Relaxed structures: R-3c Al2O3(0001) on P63/mmc MoS2(0001)

4 cells of Al2O3(0001) on 9 of MoS2(0001), with [11-20] along [11-20]; the film is strained by +0.3% and +0.3% in the plane and −0.1% along its normal. The learned potential PET-MAD placed the film on the substrate, for up to three pairs of terminations. DFT then relaxed up to 6 Å on each side of the interface, with the rest of the substrate held and the rest of the film rigid, and the same atoms of each slab alone.

The interface (64 Al, 36 Mo, 96 O and 72 S atoms), relaxed in r2SCAN+rVV10:
268
Lattice="9.5243 0 0 -4.7622 8.2483 0 0 0 53.76" pbc="T T F"
S 1.586 0.918 6.956
S 4.761 0.918 6.956
S 7.936 0.918 6.956
S -0.001 3.667 6.956
S 3.174 3.667 6.956
S 6.348 3.667 6.956
S -1.589 6.417 6.956
S 1.586 6.417 6.956
S 4.761 6.417 6.956
Mo -0.002 1.833 8.512
Mo 3.173 1.833 8.512
Mo 6.347 1.833 8.512
Mo -1.59 4.583 8.512
Mo 1.585 4.583 8.512
Mo 4.76 4.583 8.512
Mo -3.177 7.332 8.512
Mo -0.002 7.332 8.512
Mo 3.173 7.332 8.512
S 1.585 0.918 10.067
S 4.76 0.918 10.067
S 7.935 0.918 10.067
S -0.002 3.668 10.067
S 3.173 3.668 10.067
S 6.348 3.668 10.067
S -1.589 6.417 10.067
S 1.585 6.417 10.067
S 4.76 6.417 10.067
S 0 1.833 13.117
S 3.175 1.833 13.117
S 6.349 1.833 13.117
S -1.587 4.582 13.117
S 1.587 4.582 13.117
S 4.762 4.582 13.117
S -3.175 7.332 13.117
S 0 7.332 13.117
S 3.175 7.332 13.117
Mo 1.587 0.916 14.673
Mo 4.762 0.916 14.673
Mo 7.937 0.916 14.673
Mo 0 3.666 14.673
Mo 3.175 3.666 14.673
Mo 6.349 3.666 14.673
Mo -1.587 6.415 14.673
Mo 1.587 6.415 14.673
Mo 4.762 6.415 14.673
S 0 1.833 16.228
S 3.175 1.833 16.228
S 6.349 1.833 16.228
S -1.587 4.582 16.228
S 1.587 4.582 16.228
S 4.762 4.582 16.228
S -3.175 7.332 16.228
S 0 7.332 16.228
S 3.175 7.332 16.228
S 1.587 0.916 19.318
S 4.762 0.916 19.318
S 7.937 0.916 19.318
S 0 3.666 19.318
S 3.175 3.666 19.318
S 6.349 3.666 19.318
S -1.587 6.415 19.318
S 1.587 6.415 19.318
S 4.762 6.415 19.318
Mo 0 1.833 20.874
Mo 3.175 1.833 20.874
Mo 6.349 1.833 20.874
Mo -1.587 4.582 20.874
Mo 1.587 4.582 20.874
Mo 4.762 4.582 20.874
Mo -3.175 7.332 20.874
Mo 0 7.332 20.874
Mo 3.175 7.332 20.874
S 1.587 0.916 22.43
S 4.762 0.916 22.43
S 7.937 0.916 22.43
S 0 3.666 22.43
S 3.175 3.666 22.43
S 6.349 3.666 22.43
S -1.587 6.415 22.43
S 1.587 6.415 22.43
S 4.762 6.415 22.43
S 3.164 1.817 25.5
S -1.6 4.573 25.507
S 1.577 4.579 25.5
S 4.763 4.573 25.5
S -3.178 7.327 25.506
S -0.004 7.317 25.506
S 3.164 7.349 25.55
S -0.027 1.807 25.552
S 6.368 1.815 25.551
Mo 3.168 3.657 27.048
Mo 1.593 0.903 27.076
Mo 4.745 0.901 27.059
Mo 7.93 0.906 27.15
Mo -0.006 3.668 27.06
Mo 6.34 3.668 27.076
Mo -1.594 6.406 27.063
Mo 1.572 6.398 27.075
Mo 4.765 6.4 27.059
S 3.182 1.827 28.613
S 6.282 1.842 28.649
S -1.585 4.579 28.623
S 1.576 4.561 28.612
S 4.746 4.583 28.613
S -3.182 7.311 28.622
S -0.016 7.328 28.622
S 3.181 7.26 28.649
S 0.04 1.865 28.65
Al 0.734 2.244 31.213
Al 5.569 2.229 31.215
Al 3.166 6.424 31.221
O 4.66 0.832 31.54
O 2.408 2.236 31.533
O -0.021 3.729 31.543
O 4.737 3.684 31.531
O 2.319 4.977 31.532
O 4.831 6.336 31.54
O -0.112 0.813 31.561
O 7.232 2.212 31.562
O -2.492 4.94 31.557
O 0.088 6.34 31.554
O -2.412 7.87 31.559
O 2.348 7.873 31.56
Al -1.605 6.382 31.744
Al -1.604 3.623 32.419
Al 3.155 3.632 32.41
Al -3.997 7.759 32.419
Al 0.783 7.765 32.42
Al 3.137 0.911 32.671
Al 7.918 0.883 32.711
Al 0.808 5.012 32.67
Al 5.523 4.976 32.671
O -0.877 4.952 33.648
O -3.206 6.464 33.646
O -0.734 7.726 33.647
O 1.508 0.784 33.699
O 6.269 0.782 33.703
O 3.881 2.347 33.687
O -0.867 2.365 33.699
O 1.677 3.649 33.688
O 6.446 3.63 33.701
O 3.909 4.903 33.69
O 1.512 6.483 33.701
O 4.068 7.752 33.7
Al 0.781 2.264 34.547
Al 5.528 2.26 34.547
Al 3.158 6.373 34.547
Al -1.606 6.381 34.602
Al -1.615 3.619 35.02
Al 3.155 3.632 35.013
Al -3.994 7.769 35.019
Al 0.789 7.755 35.019
O 0.044 0.995 35.863
O 4.806 0.995 35.863
O 2.234 2.255 35.864
O 6.996 2.255 35.864
O 0.045 3.521 35.864
O 4.808 3.521 35.864
O -2.337 5.119 35.863
O 2.425 5.119 35.863
O -0.147 6.38 35.864
O 4.615 6.38 35.864
O -2.336 7.645 35.864
O 2.427 7.645 35.864
Al 3.156 0.882 36.7
Al 7.918 0.882 36.7
Al 0.775 5.006 36.7
Al 5.537 5.006 36.7
Al 0.775 2.257 37.185
Al 5.537 2.257 37.185
Al -1.606 6.381 37.185
Al 3.156 6.381 37.185
O 1.696 0.883 38.023
O 6.458 0.883 38.023
O -0.875 2.145 38.022
O 3.887 2.145 38.022
O 1.503 3.743 38.021
O 6.265 3.743 38.021
O -0.685 5.007 38.023
O 4.077 5.007 38.023
O -3.257 6.269 38.022
O 1.506 6.269 38.022
O -0.878 7.867 38.021
O 3.885 7.867 38.021
Al -1.607 3.632 38.858
Al 3.156 3.632 38.858
Al -3.988 7.756 38.858
Al 0.775 7.756 38.858
Al 3.156 0.882 39.343
Al 7.918 0.882 39.343
Al 0.775 5.006 39.343
Al 5.537 5.006 39.343
O 0.045 0.772 40.179
O 4.808 0.772 40.179
O 2.425 2.369 40.178
O 7.187 2.369 40.178
O -0.147 3.63 40.179
O 4.615 3.63 40.179
O -2.336 4.896 40.179
O 2.427 4.896 40.179
O 0.044 6.493 40.178
O 4.806 6.493 40.178
O -2.528 7.754 40.179
O 2.234 7.754 40.179
Al 0.775 2.257 41.016
Al 5.537 2.257 41.016
Al -1.606 6.381 41.016
Al 3.156 6.381 41.016
Al -1.606 3.631 41.5
Al 3.156 3.631 41.5
Al -3.987 7.756 41.5
Al 0.775 7.756 41.5
O 1.503 0.993 42.336
O 6.265 0.993 42.336
O -0.685 2.258 42.338
O 4.077 2.258 42.338
O 1.505 3.52 42.338
O 6.268 3.52 42.338
O -0.878 5.117 42.336
O 3.885 5.117 42.336
O -3.066 6.382 42.338
O 1.696 6.382 42.338
O -0.875 7.644 42.338
O 3.887 7.644 42.338
Al 3.155 0.882 43.18
Al 7.918 0.882 43.18
Al 0.774 5.006 43.18
Al 5.537 5.006 43.18
Al 0.774 2.256 43.639
Al 5.537 2.256 43.639
Al -1.607 6.38 43.639
Al 3.155 6.38 43.639
O -0.126 0.883 44.512
O 4.637 0.883 44.512
O 2.414 2.164 44.511
O 7.176 2.164 44.511
O 0.036 3.722 44.513
O 4.798 3.722 44.513
O -2.507 5.007 44.512
O 2.256 5.007 44.512
O 0.033 6.288 44.511
O 4.795 6.288 44.511
O -2.345 7.846 44.513
O 2.417 7.846 44.513
Al -1.607 3.632 45.512
Al 3.155 3.632 45.512
Al -3.988 7.756 45.512
Al 0.774 7.756 45.512
Al 3.155 0.882 45.777
Al 7.917 0.882 45.777
Al 0.774 5.007 45.777
Al 5.536 5.007 45.777
O 1.578 0.782 46.655
O 6.34 0.782 46.655
O -0.907 2.299 46.656
O 3.855 2.299 46.656
O 1.65 3.692 46.653
O 6.412 3.692 46.653
O -0.803 4.906 46.655
O 3.959 4.906 46.655
O -3.288 6.423 46.656
O 1.474 6.423 46.656
O -0.731 7.817 46.653
O 4.031 7.817 46.653
Al 0.773 2.258 46.842
Al 5.536 2.258 46.842
Al -1.608 6.382 46.842
Al 3.155 6.382 46.842

The strained slab of R-3c Al2O3(0001) alone (64 Al and 96 O atoms), relaxed in r2SCAN+rVV10:
160
Lattice="9.5243 0 0 -4.7622 8.2483 0 0 0 28.8" pbc="T T F"
Al 0.77 2.251 6.696
Al 5.532 2.251 6.696
Al -1.611 6.375 6.696
Al 3.151 6.375 6.696
O -0.106 0.814 6.842
O 4.656 0.814 6.842
O 2.452 2.212 6.842
O 7.214 2.212 6.842
O -0.037 3.728 6.842
O 4.725 3.728 6.842
O -2.487 4.938 6.843
O 2.275 4.938 6.842
O 0.071 6.336 6.842
O 4.833 6.336 6.842
O -2.418 7.852 6.842
O 2.344 7.852 6.842
Al -1.611 3.626 7.716
Al 3.151 3.626 7.716
Al 0.77 7.75 7.716
Al -3.992 7.75 7.717
Al 3.151 0.876 7.982
Al 7.913 0.876 7.982
Al 0.77 5.001 7.982
Al 5.532 5.001 7.982
O 1.508 0.785 8.987
O 6.27 0.785 8.987
O -0.869 2.345 8.987
O 3.893 2.345 8.987
O 1.67 3.623 8.987
O 6.432 3.623 8.986
O -0.874 4.91 8.986
O 3.889 4.91 8.987
O -3.249 6.469 8.987
O 1.512 6.469 8.987
O -0.711 7.747 8.987
O 4.051 7.747 8.987
Al 0.77 2.251 9.865
Al 5.532 2.251 9.865
Al -1.611 6.375 9.865
Al 3.151 6.375 9.865
Al -1.611 3.626 10.317
Al 3.151 3.626 10.317
Al -3.993 7.75 10.317
Al 0.77 7.75 10.317
O 0.039 0.989 11.164
O 4.801 0.989 11.164
O 2.229 2.249 11.165
O 6.991 2.249 11.165
O 0.041 3.515 11.164
O 4.803 3.515 11.164
O -2.342 5.113 11.164
O 2.42 5.113 11.164
O -0.152 6.374 11.165
O 4.61 6.374 11.165
O -2.341 7.639 11.164
O 2.422 7.639 11.164
Al 3.151 0.876 12.001
Al 7.913 0.876 12.001
Al 0.77 5 12.001
Al 5.532 5 12.001
Al 0.77 2.251 12.486
Al 5.532 2.251 12.486
Al -1.611 6.375 12.486
Al 3.151 6.375 12.486
O 1.691 0.877 13.324
O 6.454 0.877 13.324
O -0.88 2.139 13.323
O 3.882 2.139 13.323
O 1.498 3.737 13.322
O 6.261 3.737 13.322
O -0.69 5.001 13.324
O 4.072 5.001 13.324
O -3.261 6.264 13.323
O 1.501 6.264 13.323
O -0.883 7.861 13.322
O 3.88 7.861 13.322
Al -1.611 3.626 14.158
Al 3.151 3.626 14.158
Al -3.993 7.75 14.158
Al 0.77 7.75 14.158
Al 3.151 0.876 14.644
Al 7.913 0.876 14.644
Al 0.77 5.001 14.644
Al 5.532 5.001 14.644
O 0.041 0.766 15.48
O 4.803 0.766 15.48
O 2.42 2.363 15.479
O 7.182 2.363 15.479
O -0.152 3.624 15.48
O 4.61 3.624 15.48
O -2.341 4.89 15.48
O 2.422 4.89 15.48
O 0.039 6.487 15.479
O 4.801 6.487 15.479
O -2.533 7.748 15.48
O 2.229 7.748 15.48
Al 0.77 2.251 16.317
Al 5.532 2.251 16.317
Al -1.611 6.375 16.317
Al 3.151 6.375 16.317
Al -1.611 3.626 16.801
Al 3.151 3.626 16.801
Al -3.992 7.75 16.801
Al 0.77 7.75 16.801
O 1.498 0.987 17.637
O 6.261 0.987 17.637
O -0.69 2.252 17.639
O 4.072 2.252 17.639
O 1.501 3.514 17.638
O 6.263 3.514 17.638
O -0.883 5.112 17.637
O 3.88 5.112 17.637
O -3.071 6.376 17.639
O 1.691 6.376 17.639
O -0.88 7.638 17.638
O 3.882 7.638 17.638
Al 3.151 0.876 18.481
Al 7.913 0.876 18.481
Al 0.77 5 18.481
Al 5.532 5 18.481
Al 0.77 2.25 18.94
Al 5.532 2.25 18.94
Al -1.612 6.375 18.94
Al 3.151 6.375 18.94
O -0.13 0.877 19.813
O 4.632 0.877 19.813
O 2.409 2.158 19.812
O 7.171 2.158 19.812
O 0.031 3.716 19.813
O 4.793 3.716 19.813
O -2.511 5.001 19.813
O 2.251 5.001 19.813
O 0.028 6.283 19.812
O 4.79 6.283 19.812
O -2.35 7.84 19.813
O 2.412 7.84 19.813
Al -1.612 3.626 20.813
Al 3.151 3.626 20.813
Al -3.993 7.75 20.813
Al 0.769 7.75 20.813
Al 3.15 0.876 21.078
Al 7.912 0.876 21.078
Al 0.769 5.001 21.078
Al 5.531 5.001 21.078
O 1.573 0.776 21.956
O 6.335 0.776 21.956
O -0.912 2.293 21.957
O 3.85 2.293 21.957
O 1.645 3.687 21.954
O 6.407 3.687 21.954
O -0.808 4.9 21.956
O 3.954 4.9 21.956
O -3.293 6.417 21.957
O 1.469 6.417 21.957
O -0.736 7.811 21.954
O 4.026 7.811 21.954
Al 0.769 2.252 22.142
Al 5.531 2.252 22.142
Al -1.613 6.377 22.142
Al 3.15 6.377 22.142
